Relaxed structures: Pnma SrSnO3(010) on P-4m2 AlInP2(001) [zincblende (100)]

1 cell of SrSnO3(010) on 2 of AlInP2(001), with [100] along [110]; the film is strained by −1.1% and −1.1% in the plane and +1.0% along its normal. The learned potential PET-MAD placed the film on the substrate, for up to three pairs of terminations. DFT then relaxed up to 6 Å on each side of the interface, with the rest of the substrate held and the rest of the film rigid, and the same atoms of each slab alone.

The interface (8 Al, 8 In, 30 O, 16 P, 10 Sn and 10 Sr atoms), relaxed in r2SCAN+rVV10:
82
Lattice="3.9996 3.9996 0 -3.9996 3.9996 0 0 0 56" pbc="T T F"
In -0.004 0.006 7.482
P -0.002 2.36 7.784
P -0.002 5.654 7.784
Al 1.999 2.001 9.144
Al 1.997 5.999 9.142
P -2.015 4.001 10.462
P 2.019 3.999 10.464
In 0 0 12.007
In 0 4 12.007
P 0 2 13.557
P 0 5.999 13.557
Al -2 2 14.851
Al 2 2 14.851
P -2 4 16.146
P 2 4 16.146
In 0 0 17.695
In 0 4 17.695
P 0 2 19.245
P 0 5.999 19.245
Al -2 2 20.539
Al 2 2 20.539
P -2 4 21.834
P 2 4 21.834
In -0.001 0.044 23.399
In -0.001 3.955 23.369
P 0.009 5.978 24.863
P -0.016 2.025 24.999
Al -1.917 5.97 26.217
Al 1.897 5.988 26.275
P 2.229 3.965 27.547
P -2.274 4.052 27.546
In -0.011 3.265 28.403
O -1.322 2.413 29.967
O 0.091 4.764 29.982
Sn -2.01 4.423 30.216
Sn 2.162 4.424 30.198
O 1.697 2.424 30.398
O 0.085 0.108 30.703
O -1.623 4.217 32.236
O 1.855 4.703 32.228
Sr -0.001 2.309 32.258
Sr -0.066 6.272 32.275
O 0.073 0.096 34.02
O 1.786 2.404 34.007
Sn -1.935 4.401 34.275
Sn 2.077 4.403 34.269
O -1.635 2.401 34.542
O 0.071 4.685 34.545
Sr 0.155 2.533 36.305
O 2.274 4.099 36.304
O -2.225 4.623 36.305
Sr 0.197 6.483 36.305
O -1.637 2.402 38.062
O 0.069 4.696 38.07
Sn -1.93 4.403 38.345
Sn 2.07 4.403 38.345
O 0.071 0.11 38.618
O 1.78 2.405 38.629
Sr -0.017 2.273 40.385
O -1.636 4.184 40.384
O 1.866 4.709 40.384
Sr -0.061 6.321 40.385
O 1.782 2.405 42.141
O 0.07 0.112 42.151
Sn -1.93 4.403 42.424
Sn 2.07 4.404 42.424
O -1.64 2.402 42.706
O 0.069 4.696 42.697
Sr 0.166 2.531 44.44
Sr 0.198 6.5 44.438
O 2.261 4.106 44.462
O -2.221 4.602 44.462
O -1.558 2.398 46.248
O 0.065 4.777 46.252
Sn -1.943 4.402 46.51
Sn 2.069 4.39 46.508
O 1.675 2.399 46.712
O -3.933 4.007 46.703
Sr -0.109 2.329 48.387
Sr 0.001 6.225 48.384
O -1.696 4.268 48.54
O 1.938 4.644 48.538

The strained slab of Pnma SrSnO3(010) alone (30 O, 10 Sn and 10 Sr atoms), relaxed in r2SCAN+rVV10:
50
Lattice="3.9996 3.9996 0 -3.9996 3.9996 0 0 0 32" pbc="T T F"
O -1.618 2.396 6.716
O 0.029 4.747 6.724
Sn -1.936 4.361 6.99
Sn 1.994 4.432 6.99
O 0.041 0.207 7.181
O 1.841 2.408 7.183
Sr -0.022 2.285 8.929
Sr -0.084 6.345 8.931
O -1.684 4.199 8.993
O 1.838 4.689 8.993
O 0.044 0.106 10.742
O 1.739 2.412 10.733
Sn -1.958 4.415 11.026
Sn 2.047 4.41 11.025
O -1.654 2.411 11.293
O 0.043 4.714 11.285
Sr 0.129 2.541 13.053
O 2.249 4.107 13.052
O -2.25 4.632 13.053
Sr 0.172 6.492 13.053
O -1.663 2.41 14.81
O 0.043 4.704 14.818
Sn -1.956 4.412 15.093
Sn 2.044 4.412 15.093
O 0.045 0.119 15.366
O 1.755 2.414 15.377
Sr -0.042 2.281 17.133
O -1.662 4.193 17.132
O 1.84 4.718 17.132
Sr -0.086 6.329 17.133
O 0.045 0.12 18.898
O 1.756 2.413 18.889
Sn -1.956 4.412 19.172
Sn 2.044 4.412 19.172
O 0.043 4.704 19.445
O -1.665 2.411 19.454
Sr 0.141 2.54 21.188
O 2.235 4.114 21.21
O -2.247 4.611 21.21
Sr 0.173 6.509 21.186
O -1.583 2.407 22.996
O 0.039 4.785 23
Sn -1.969 4.411 23.257
Sn 2.044 4.398 23.256
O 1.649 2.408 23.459
O -3.959 4.016 23.451
Sr -0.135 2.338 25.135
Sr -0.025 6.233 25.132
O -1.721 4.277 25.288
O 1.912 4.652 25.287

The interface (8 Al, 8 In, 30 O, 16 P, 10 Sn and 10 Sr atoms), relaxed in r2SCAN+rVV10:
82
Lattice="3.9996 3.9996 0 -3.9996 3.9996 0 0 0 56" pbc="T T F"
In -0.004 0.006 7.237
P -0.002 2.36 7.539
P -0.002 5.654 7.539
Al 1.999 2.001 8.9
Al 1.997 5.999 8.898
P -2.015 4.001 10.217
P 2.019 3.999 10.219
In 0 0 11.762
In 0 4 11.762
P 0 2 13.312
P 0 5.999 13.312
Al -2 2 14.606
Al 2 2 14.606
P -2 4 15.901
P 2 4 15.901
In 0 0 17.45
In 0 4 17.45
P 0 2 19
P 0 5.999 19
Al -2 2 20.294
Al 2 2 20.294
P -2 4 21.589
P 2 4 21.589
In 0.001 4.014 23.127
In -0.001 7.974 23.149
P -0.003 2.01 24.651
P 0.006 5.976 24.718
Al -1.955 2.006 25.994
Al 1.959 2.013 25.976
P -2.313 4.001 27.344
P 2.321 3.976 27.326
In 0.007 4.268 28
O 0.153 4.728 30.119
O -0.152 1.242 30.264
Sr -2.132 2.706 30.287
Sr 1.891 2.687 30.288
O -2.003 4.498 32.014
O -0.344 6.857 31.977
Sn -0.019 0.883 32.221
Sn -0.027 4.861 32.252
O 0.348 2.891 32.536
O 1.96 5.208 32.483
O 0.167 0.583 34.267
Sr -1.898 2.969 34.28
Sr 2.079 3.013 34.297
O -0.318 5.095 34.288
O 0.27 2.881 36.029
O 1.976 5.175 36.036
Sn -0.023 0.883 36.311
Sn -0.023 4.883 36.311
O -2.021 4.589 36.584
O -0.312 6.884 36.595
O -0.226 1.189 38.35
Sr -2.153 2.8 38.352
Sr 1.891 2.752 38.351
O 0.271 4.663 38.35
O -2.022 4.59 40.117
O -0.31 6.884 40.108
Sn -0.023 0.883 40.39
Sn -0.023 4.882 40.39
O 0.268 2.882 40.672
O 1.976 5.175 40.663
O 0.182 0.578 42.43
Sr -1.895 2.963 42.43
Sr 2.062 3.012 42.43
O -0.317 5.102 42.43
O 0.27 2.881 44.188
O 1.976 5.175 44.196
Sn -0.021 0.88 44.461
Sn -0.025 4.883 44.46
O -2.023 4.572 44.739
O -0.33 6.881 44.749
O -0.227 1.167 46.491
O 0.255 4.668 46.489
Sr -2.151 2.812 46.554
Sr 1.907 2.752 46.556
O -2.024 4.663 48.301
O -0.238 6.879 48.301
Sn -0.07 0.902 48.503
Sn -0.003 4.832 48.501
O 0.332 2.866 48.771
O 1.963 5.235 48.764

The strained slab of Pnma SrSnO3(010) alone (30 O, 10 Sn and 10 Sr atoms), relaxed in r2SCAN+rVV10:
50
Lattice="3.9996 3.9996 0 -3.9996 3.9996 0 0 0 32" pbc="T T F"
O -0.149 1.113 6.713
O 0.218 4.739 6.712
Sr -2.085 2.694 6.87
Sr 1.801 2.804 6.868
O -0.416 6.867 8.547
O -2.024 4.475 8.551
Sn -0.02 0.857 8.741
Sn -0.034 4.871 8.74
O 0.347 2.866 8.999
O 1.975 5.239 8.997
O 0.17 0.581 10.792
Sr -1.893 2.965 10.812
Sr 2.074 2.997 10.81
O -0.305 5.066 10.793
O 0.272 2.869 12.546
O 1.978 5.163 12.554
Sn -0.02 0.871 12.828
Sn -0.021 4.871 12.828
O -2.019 4.577 13.101
O -0.31 6.872 13.112
O -0.224 1.177 14.868
Sr 1.893 2.74 14.868
Sr -2.151 2.788 14.869
O 0.273 4.651 14.867
O -2.02 4.578 16.634
O -0.308 6.872 16.625
Sn -0.02 0.871 16.908
Sn -0.02 4.87 16.907
O 0.27 2.87 17.19
O 1.979 5.163 17.18
O 0.184 0.566 18.947
Sr -1.893 2.951 18.947
Sr 2.065 3 18.948
O -0.315 5.09 18.947
O 0.272 2.869 20.705
O 1.978 5.163 20.713
Sn -0.019 0.868 20.978
Sn -0.022 4.871 20.978
O -2.021 4.56 21.256
O -0.328 6.869 21.267
O -0.225 1.155 23.008
O 0.257 4.656 23.007
Sr 1.909 2.74 23.074
Sr -2.149 2.8 23.071
O -2.022 4.651 24.818
O -0.236 6.867 24.818
Sn -0.068 0.89 25.02
Sn -0.001 4.82 25.018
O 0.334 2.854 25.288
O 1.965 5.223 25.281
